Relaxed surfaces of GeSiZnCo5 (Pmmn)

Miller indices refer to the conventional cell with roughly a = 4.0 Å, b = 5.6 Å, c = 8.0 Å. A slab's termination, or an adsorbate's site, needn't be the most stable one. Unless it was free, the lattice is the bulk crystal's, which may come from another functional.

A (001) slab (20 Co, 4 Ge, 4 Si and 4 Zn atoms, net moment 27 μB), relaxed in r2SCAN:
32
Lattice="3.9868 0 0 0 5.6077 0 0 0 28.0223" pbc="T T F"
Zn 0.997 4.206 6.823
Ge 0.997 1.402 6.951
Co 2.99 0.013 7.158
Co 2.99 2.791 7.158
Co 2.99 1.402 9.016
Si 2.99 4.206 9.005
Co 0.997 0.013 9.084
Co 0.997 2.791 9.084
Co 2.99 2.817 10.948
Co 2.99 5.594 10.948
Si 0.997 1.402 11.016
Co 0.997 4.206 10.984
Co 0.997 2.815 12.921
Co 0.997 5.597 12.921
Zn 2.99 1.402 13.006
Ge 2.99 4.206 13.044
Ge 0.997 1.402 14.979
Zn 0.997 4.206 15.016
Co 2.99 0.011 15.102
Co 2.99 2.793 15.102
Co 2.99 1.402 17.038
Si 2.99 4.206 17.007
Co 0.997 0.013 17.074
Co 0.997 2.79 17.074
Co 2.99 2.817 18.938
Co 2.99 5.595 18.938
Si 0.997 1.402 19.018
Co 0.997 4.206 19.006
Co 0.997 2.816 20.865
Co 0.997 5.595 20.865
Ge 2.99 4.206 21.071
Zn 2.99 1.402 21.199

A (001) slab with O added as an adsorbate (40 Co, 8 Ge, 1 O, 8 Si and 8 Zn atoms, net moment 53.5 μB), relaxed in r2SCAN with the first 32 atoms held:
65
Lattice="3.9868 5.6077 0 -3.9868 5.6077 0 0 0 28.0223" pbc="T T F"
Zn -2.99 4.206 5.573
Zn 0.997 4.206 5.573
Ge 0.997 1.402 5.701
Ge 0.997 7.01 5.701
Co -0.997 2.791 5.908
Co -0.997 5.62 5.908
Co 2.99 5.62 5.908
Co -0.997 8.399 5.908
Co -0.997 1.402 7.766
Co 0.997 2.791 7.834
Si -0.997 4.206 7.755
Si 2.99 4.206 7.755
Co -2.99 5.621 7.834
Co 0.997 5.621 7.834
Co -0.997 7.01 7.766
Co 0.997 8.398 7.834
Co -0.997 2.817 9.698
Co -2.99 4.206 9.734
Co 0.997 4.206 9.734
Co -0.997 5.594 9.698
Co 2.99 5.594 9.698
Co -0.997 8.425 9.698
Si 0.997 1.402 9.766
Si 0.997 7.01 9.766
Co 0.997 2.815 11.671
Co -2.99 5.597 11.671
Co 0.997 5.597 11.671
Co 0.997 8.422 11.671
Zn -0.997 1.402 11.756
Ge -0.997 4.206 11.794
Ge 2.99 4.206 11.794
Zn -0.997 7.01 11.756
Ge 0.995 1.402 13.725
Ge 0.996 7.01 13.738
Zn 0.995 4.21 13.764
Zn 0.995 9.809 13.764
Co -0.998 2.794 13.853
Co -0.998 5.62 13.852
Co 2.988 5.618 13.853
Co -0.998 8.399 13.852
Co 0.996 2.789 15.803
Si -0.996 4.211 15.765
Co -2.991 5.622 15.803
Co 0.997 5.615 15.834
Co -0.99 7.01 15.795
Co 2.977 7.01 15.789
Co 0.997 8.404 15.834
Si -0.996 9.808 15.765
Co -0.986 2.81 17.694
Co -1.001 5.602 17.705
Co 3 5.602 17.694
Si -2.983 7.01 17.711
Co -1.001 8.417 17.705
Co -2.987 4.244 17.761
Co 1 4.168 17.761
Si 0.976 7.01 17.776
Co 1.009 2.696 19.642
Co 1.015 5.519 19.582
Co -2.978 5.715 19.642
Co 1.015 8.5 19.582
Ge -0.967 4.209 19.808
Ge -0.967 9.81 19.808
Zn 2.861 7.01 19.887
Zn -0.61 7.01 20.521
O -2.469 7.01 20.893

A (001) slab with O added as an adsorbate (40 Co, 8 Ge, 1 O, 8 Si and 8 Zn atoms, net moment 53.9 μB), relaxed in r2SCAN with the first 32 atoms held:
65
Lattice="3.9868 5.6077 0 -3.9868 5.6077 0 0 0 28.0223" pbc="T T F"
Zn -2.99 4.206 5.573
Zn 0.997 4.206 5.573
Ge 0.997 1.402 5.701
Ge 0.997 7.01 5.701
Co -0.997 2.791 5.908
Co -0.997 5.62 5.908
Co 2.99 5.62 5.908
Co -0.997 8.399 5.908
Co -0.997 1.402 7.766
Co 0.997 2.791 7.834
Si -0.997 4.206 7.755
Si 2.99 4.206 7.755
Co -2.99 5.621 7.834
Co 0.997 5.621 7.834
Co -0.997 7.01 7.766
Co 0.997 8.398 7.834
Co -0.997 2.817 9.698
Co -2.99 4.206 9.734
Co 0.997 4.206 9.734
Co -0.997 5.594 9.698
Co 2.99 5.594 9.698
Co -0.997 8.425 9.698
Si 0.997 1.402 9.766
Si 0.997 7.01 9.766
Co 0.997 2.815 11.671
Co -2.99 5.597 11.671
Co 0.997 5.597 11.671
Co 0.997 8.422 11.671
Zn -0.997 1.402 11.756
Ge -0.997 4.206 11.794
Ge 2.99 4.206 11.794
Zn -0.997 7.01 11.756
Ge 0.997 1.402 13.733
Ge 0.997 7.01 13.729
Zn -2.99 4.21 13.76
Zn 0.997 4.201 13.76
Co -0.996 2.794 13.855
Co -0.997 5.618 13.855
Co 2.99 5.618 13.855
Co -0.997 8.402 13.855
Co -0.991 1.402 15.787
Co 0.997 2.792 15.83
Si -0.997 4.206 15.776
Si 2.99 4.206 15.776
Co -2.99 5.619 15.83
Co 0.997 5.611 15.802
Co -1.002 7.01 15.787
Co 0.997 8.408 15.802
Co -1.013 2.797 17.711
Co -2.99 4.209 17.745
Co 0.997 4.202 17.746
Co -0.98 5.614 17.712
Co 2.974 5.614 17.712
Si 0.997 7.009 17.691
Co -0.98 8.405 17.711
Si 0.997 1.402 17.751
Co 0.997 2.813 19.595
Co -2.99 5.599 19.594
Co 0.997 5.584 19.628
Co 0.997 8.435 19.627
Ge -0.997 4.205 19.799
Ge 2.99 4.205 19.799
Zn -0.917 1.401 20.147
Zn -1.076 7.008 20.147
O 0.997 7.011 20.832

A (001) slab (40 Co, 8 Ge, 8 Si and 8 Zn atoms, net moment 54 μB), relaxed in r2SCAN with the first 32 atoms held:
64
Lattice="3.9868 5.6077 0 -3.9868 5.6077 0 0 0 28.0223" pbc="T T F"
Zn -2.99 4.206 5.573
Zn 0.997 4.206 5.573
Ge 0.997 1.402 5.701
Ge 0.997 7.01 5.701
Co -0.997 2.791 5.908
Co -0.997 5.62 5.908
Co 2.99 5.62 5.908
Co -0.997 8.399 5.908
Co -0.997 1.402 7.766
Co 0.997 2.791 7.834
Si -0.997 4.206 7.755
Si 2.99 4.206 7.755
Co -2.99 5.621 7.834
Co 0.997 5.621 7.834
Co -0.997 7.01 7.766
Co 0.997 8.398 7.834
Co -0.997 2.817 9.698
Co -2.99 4.206 9.734
Co 0.997 4.206 9.734
Co -0.997 5.594 9.698
Co 2.99 5.594 9.698
Co -0.997 8.425 9.698
Si 0.997 1.402 9.766
Si 0.997 7.01 9.766
Co 0.997 2.815 11.671
Co -2.99 5.597 11.671
Co 0.997 5.597 11.671
Co 0.997 8.422 11.671
Zn -0.997 1.402 11.756
Ge -0.997 4.206 11.794
Ge 2.99 4.206 11.794
Zn -0.997 7.01 11.756
Ge -2.986 7.01 13.73
Ge 1 7.01 13.73
Zn -2.986 4.206 13.767
Zn 1.001 4.206 13.767
Co -0.993 2.791 13.855
Co -0.993 5.62 13.855
Co 2.994 5.62 13.855
Co -0.993 8.399 13.855
Co -0.992 1.402 15.79
Co 1.002 2.791 15.826
Si -0.992 4.207 15.758
Co -2.985 5.62 15.826
Co 1.003 5.62 15.827
Co -0.991 7.01 15.791
Co 1.003 8.399 15.827
Si -0.992 9.812 15.758
Co -0.989 2.817 17.691
Co -0.989 5.593 17.688
Co 2.997 5.595 17.691
Co -0.989 8.426 17.688
Co -2.982 4.208 17.759
Co 1.005 4.204 17.759
Si -2.983 7.01 17.768
Si 1.004 7.01 17.769
Co 1.009 2.815 19.618
Co -2.978 5.597 19.618
Co 1.004 5.596 19.616
Co 1.004 8.423 19.616
Ge -0.987 4.204 19.821
Ge -0.987 9.815 19.821
Zn -0.988 1.402 19.946
Zn -0.986 7.01 19.959
